Relaxed crystal structures

LaNi2SbP (P4/nmm), relaxed in r2SCAN:
{"group": "P4/nmm", "origin": 2, "cell": {"a": 4.309, "c": 9.664}, "sites": [["La", "2c", 0.25, 0.25, 0.2698], ["Ni", "2a", 0.75, 0.25, 0], ["Ni", "2c", 0.25, 0.25, 0.5904], ["Sb", "2c", 0.25, 0.25, 0.8642], ["P", "2b", 0.75, 0.25, 0.5]]}

Ni2Ge2P (P21/m), relaxed in r2SCAN:
{"group": "P2_1/m", "cell": {"a": 8.727, "b": 3.454, "c": 4.962, "beta": 104.52}, "sites": [["Ni", "2e", 0.1863, 0.25, 0.0692], ["Ni", "2e", 0.1191, 0.25, 0.5411], ["P", "2e", 0.067, 0.75, 0.2359], ["Ge", "2e", 0.2869, 0.75, 0.8183], ["Ge", "2e", 0.4559, 0.25, 0.3132]]}

Ni2Ge2P (P21/m), relaxed in PBEsol:
{"group": "P2_1/m", "cell": {"a": 8.757, "b": 3.425, "c": 4.918, "beta": 104.33}, "sites": [["Ni", "2e", 0.1853, 0.25, 0.0688], ["Ni", "2e", 0.1182, 0.25, 0.5399], ["P", "2e", 0.0657, 0.75, 0.2313], ["Ge", "2e", 0.2868, 0.75, 0.8133], ["Ge", "2e", 0.452, 0.25, 0.3088]]}

NiMoPS2 (P3m1), relaxed in r2SCAN:
{"group": "P3m1", "cell": {"a": 3.292, "c": 8.813}, "sites": [["S", "1b", "1/3", "2/3", 0.174], ["Mo", "1a", 0, 0, 0.3479], ["P", "1b", "1/3", "2/3", 0.5205], ["Ni", "1a", 0, 0, 0.6637], ["S", "1c", "2/3", "1/3", 0.7999]]}

Nb3Ni4P4S4 (R3m), relaxed in r2SCAN:
{"group": "R3m", "cell": {"a": 3.414, "c": 72.06}, "sites": [["Ni", "3a", 0, 0, 0.3434], ["Ni", "3a", 0, 0, 0.6563], ["Ni", "3a", 0, 0, 0.04], ["Ni", "3a", 0, 0, 0.9598], ["P", "3a", 0, 0, 0.6893], ["P", "3a", 0, 0, 0.3104], ["P", "3a", 0, 0, 0.3908], ["P", "3a", 0, 0, 0.609], ["Nb", "3a", 0, 0, 0.0792], ["Nb", "3a", 0, 0, 0.9205], ["Nb", "3a", 0, 0, 0.1661], ["S", "3a", 0, 0, 0.4341], ["S", "3a", 0, 0, 0.5656], ["S", "3a", 0, 0, 0.8115], ["S", "3a", 0, 0, 0.8542]]}

Nb2Mo3Ni7P11S2 (P3m1), relaxed in r2SCAN:
{"group": "P3m1", "cell": {"a": 3.361, "c": 35.851}, "sites": [["S", "1b", "1/3", "2/3", 0.0434], ["Nb", "1a", 0, 0, 0.0865], ["P", "1b", "1/3", "2/3", 0.1323], ["Ni", "1a", 0, 0, 0.1654], ["P", "1c", "2/3", "1/3", 0.1988], ["Ni", "1a", 0, 0, 0.2346], ["P", "1b", "1/3", "2/3", 0.2686], ["Mo", "1a", 0, 0, 0.3114], ["P", "1b", "1/3", "2/3", 0.3537], ["Ni", "1a", 0, 0, 0.3884], ["P", "1c", "2/3", "1/3", 0.4231], ["Mo", "1a", 0, 0, 0.4655], ["P", "1c", "2/3", "1/3", 0.5083], ["Ni", "1a", 0, 0, 0.5423], ["P", "1b", "1/3", "2/3", 0.577], ["Ni", "1a", 0, 0, 0.6119], ["P", "1c", "2/3", "1/3", 0.6459], ["Mo", "1a", 0, 0, 0.6885], ["P", "1c", "2/3", "1/3", 0.7311], ["Ni", "1a", 0, 0, 0.7652], ["P", "1b", "1/3", "2/3", 0.801], ["Ni", "1a", 0, 0, 0.8344], ["P", "1c", "2/3", "1/3", 0.8675], ["Nb", "1a", 0, 0, 0.9133], ["S", "1c", "2/3", "1/3", 0.9564]]}

Ta2Mo3Ni7P11S2 (P3m1), relaxed in r2SCAN:
{"group": "P3m1", "cell": {"a": 3.359, "c": 35.927}, "sites": [["S", "1b", "1/3", "2/3", 0.044], ["Ta", "1a", 0, 0, 0.087], ["P", "1b", "1/3", "2/3", 0.1323], ["Ni", "1a", 0, 0, 0.1654], ["P", "1c", "2/3", "1/3", 0.1989], ["Ni", "1a", 0, 0, 0.2345], ["P", "1b", "1/3", "2/3", 0.2684], ["Mo", "1a", 0, 0, 0.3112], ["P", "1b", "1/3", "2/3", 0.3535], ["Ni", "1a", 0, 0, 0.3881], ["P", "1c", "2/3", "1/3", 0.4227], ["Mo", "1a", 0, 0, 0.465], ["P", "1c", "2/3", "1/3", 0.5078], ["Ni", "1a", 0, 0, 0.5416], ["P", "1b", "1/3", "2/3", 0.5763], ["Ni", "1a", 0, 0, 0.6112], ["P", "1c", "2/3", "1/3", 0.6451], ["Mo", "1a", 0, 0, 0.6876], ["P", "1c", "2/3", "1/3", 0.7302], ["Ni", "1a", 0, 0, 0.7643], ["P", "1b", "1/3", "2/3", 0.7999], ["Ni", "1a", 0, 0, 0.8333], ["P", "1c", "2/3", "1/3", 0.8664], ["Ta", "1a", 0, 0, 0.9118], ["S", "1c", "2/3", "1/3", 0.9548]]}

Nb2Re4Ni6P11S2 (R3m), relaxed in r2SCAN:
{"group": "R3m", "cell": {"a": 3.381, "c": 107.504}, "sites": [["Ni", "3a", 0, 0, 0.0113], ["Ni", "3a", 0, 0, 0.9883], ["Ni", "3a", 0, 0, 0.0612], ["Ni", "3a", 0, 0, 0.9384], ["Ni", "3a", 0, 0, 0.1111], ["Ni", "3a", 0, 0, 0.8885], ["Re", "3a", 0, 0, 0.0362], ["Re", "3a", 0, 0, 0.9634], ["Re", "3a", 0, 0, 0.0862], ["Re", "3a", 0, 0, 0.9134], ["Nb", "3a", 0, 0, 0.1374], ["Nb", "3a", 0, 0, 0.8622], ["P", "3a", 0, 0, 0.3331], ["P", "3a", 0, 0, 0.4063], ["P", "3a", 0, 0, 0.26], ["P", "3a", 0, 0, 0.4333], ["P", "3a", 0, 0, 0.2329], ["P", "3a", 0, 0, 0.6894], ["P", "3a", 0, 0, 0.6435], ["P", "3a", 0, 0, 0.7161], ["P", "3a", 0, 0, 0.6168], ["P", "3a", 0, 0, 0.7891], ["P", "3a", 0, 0, 0.5438], ["S", "3a", 0, 0, 0.8184], ["S", "3a", 0, 0, 0.5146]]}

Nb2W4Ni6P11S2 (R3m), no spin, relaxed in r2SCAN:
{"group": "R3m", "cell": {"a": 3.347, "c": 110.146}, "sites": [["Ni", "3a", 0, 0, 0.0113], ["Ni", "3a", 0, 0, 0.9885], ["Ni", "3a", 0, 0, 0.0617], ["Ni", "3a", 0, 0, 0.9381], ["Ni", "3a", 0, 0, 0.1121], ["Ni", "3a", 0, 0, 0.8878], ["W", "3a", 0, 0, 0.0365], ["W", "3a", 0, 0, 0.9634], ["W", "3a", 0, 0, 0.087], ["W", "3a", 0, 0, 0.9128], ["Nb", "3a", 0, 0, 0.138], ["Nb", "3a", 0, 0, 0.8618], ["P", "3a", 0, 0, 0.3333], ["P", "3a", 0, 0, 0.4065], ["P", "3a", 0, 0, 0.26], ["P", "3a", 0, 0, 0.4345], ["P", "3a", 0, 0, 0.232], ["P", "3a", 0, 0, 0.6892], ["P", "3a", 0, 0, 0.644], ["P", "3a", 0, 0, 0.717], ["P", "3a", 0, 0, 0.6162], ["P", "3a", 0, 0, 0.79], ["P", "3a", 0, 0, 0.5431], ["S", "3a", 0, 0, 0.8188], ["S", "3a", 0, 0, 0.5144]]}

Nb2Ni5Si3P3S2 (P3m1), relaxed in r2SCAN:
{"group": "P3m1", "cell": {"a": 3.426, "c": 21.296}, "sites": [["S", "1b", "1/3", "2/3", 0.0705], ["Nb", "1a", 0, 0, 0.1413], ["P", "1b", "1/3", "2/3", 0.2187], ["Ni", "1a", 0, 0, 0.2708], ["Si", "1c", "2/3", "1/3", 0.3269], ["Ni", "1a", 0, 0, 0.3857], ["Si", "1b", "1/3", "2/3", 0.4416], ["Ni", "1a", 0, 0, 0.4997], ["P", "1c", "2/3", "1/3", 0.5543], ["Ni", "1a", 0, 0, 0.6107], ["Si", "1b", "1/3", "2/3", 0.6711], ["Ni", "1a", 0, 0, 0.7262], ["P", "1c", "2/3", "1/3", 0.7783], ["Nb", "1a", 0, 0, 0.8557], ["S", "1c", "2/3", "1/3", 0.9264]]}

NiSi (P63/mmc), no spin, relaxed in r2SCAN:
{"group": "P6_3/mmc", "cell": {"a": 3.489, "c": 4.758}, "sites": [["Ni", "2a", 0, 0, 0], ["Si", "2c", "1/3", "2/3", 0.25]]}

Nb2Cr3Ni7P11S2 (P3m1), relaxed in r2SCAN:
{"group": "P3m1", "cell": {"a": 3.354, "c": 35.127}, "sites": [["S", "1b", "1/3", "2/3", 0.0444], ["Nb", "1a", 0, 0, 0.0885], ["P", "1b", "1/3", "2/3", 0.1352], ["Ni", "1a", 0, 0, 0.1689], ["P", "1c", "2/3", "1/3", 0.2039], ["Ni", "1a", 0, 0, 0.2396], ["P", "1b", "1/3", "2/3", 0.2763], ["Cr", "1a", 0, 0, 0.3149], ["P", "1b", "1/3", "2/3", 0.3537], ["Ni", "1a", 0, 0, 0.3898], ["P", "1c", "2/3", "1/3", 0.426], ["Cr", "1a", 0, 0, 0.4649], ["P", "1c", "2/3", "1/3", 0.5037], ["Ni", "1a", 0, 0, 0.54], ["P", "1b", "1/3", "2/3", 0.5755], ["Ni", "1a", 0, 0, 0.611], ["P", "1c", "2/3", "1/3", 0.6471], ["Cr", "1a", 0, 0, 0.6861], ["P", "1c", "2/3", "1/3", 0.7249], ["Ni", "1a", 0, 0, 0.7615], ["P", "1b", "1/3", "2/3", 0.7972], ["Ni", "1a", 0, 0, 0.832], ["P", "1c", "2/3", "1/3", 0.8657], ["Nb", "1a", 0, 0, 0.9124], ["S", "1c", "2/3", "1/3", 0.9565]]}
